Relaxed structures: P4/nmm SnO(001) on Fm-3m NaCl(100)

1 cell of SnO(001) on 1 of NaCl(100), with [010] along [011]; the film is strained by +3.4% and +3.4% in the plane and −0.7% along its normal. The learned potential PET-MAD placed the film on the substrate, for up to three pairs of terminations. DFT then relaxed up to 6 Å on each side of the interface, with the rest of the substrate held and the rest of the film rigid, and the same atoms of each slab alone.

The interface (7 Cl, 7 Na, 10 O and 10 Sn atoms), relaxed in r2SCAN+rVV10:
34
Lattice="3.9255 0 0 0 3.9255 0 0 0 56" pbc="T T F"
Cl 1.966 1.96 7.32
Na 0.003 3.925 7.426
Na 1.974 1.968 10.133
Cl 0.003 3.925 10.165
Na 0 0 12.932
Cl 1.963 1.963 12.932
Cl 0 0 15.708
Na 1.963 1.963 15.708
Na 0 0 18.483
Cl 1.963 1.963 18.483
Na 1.956 1.959 21.293
Cl 3.919 3.922 21.254
Na 3.915 3.921 23.985
Cl 1.951 1.958 24.112
Sn 3.895 3.908 27.282
O 3.895 1.946 28.386
O 1.933 3.908 28.386
Sn 1.932 1.945 29.49
Sn 3.891 3.908 31.948
O 3.89 1.943 33.062
O 1.928 3.908 33.062
Sn 1.927 1.945 34.173
Sn 3.891 3.908 36.687
O 3.89 1.943 37.8
O 1.928 3.908 37.8
Sn 1.927 1.945 38.911
Sn 3.891 3.908 41.425
O 3.89 1.943 42.538
O 1.928 3.908 42.538
Sn 1.927 1.945 43.65
Sn 3.888 3.913 46.285
O 3.886 1.949 47.402
O 1.923 3.912 47.401
Sn 1.925 1.949 48.516

The strained slab of P4/nmm SnO(001) alone (10 O and 10 Sn atoms), relaxed in r2SCAN+rVV10:
20
Lattice="3.9255 0 0 0 3.9255 0 0 0 34.56" pbc="T T F"
Sn 3.881 3.9 6.631
O 3.881 1.938 7.745
O 1.918 3.9 7.745
Sn 1.919 1.937 8.856
Sn 3.884 3.9 11.428
O 3.883 1.935 12.542
O 1.92 3.9 12.542
Sn 1.92 1.937 13.653
Sn 3.884 3.9 16.167
O 3.883 1.935 17.28
O 1.92 3.9 17.28
Sn 1.92 1.937 18.391
Sn 3.884 3.9 20.905
O 3.883 1.935 22.018
O 1.92 3.9 22.018
Sn 1.92 1.937 23.129
Sn 3.881 3.905 25.765
O 3.879 1.941 26.882
O 1.916 3.904 26.881
Sn 1.918 1.941 27.996
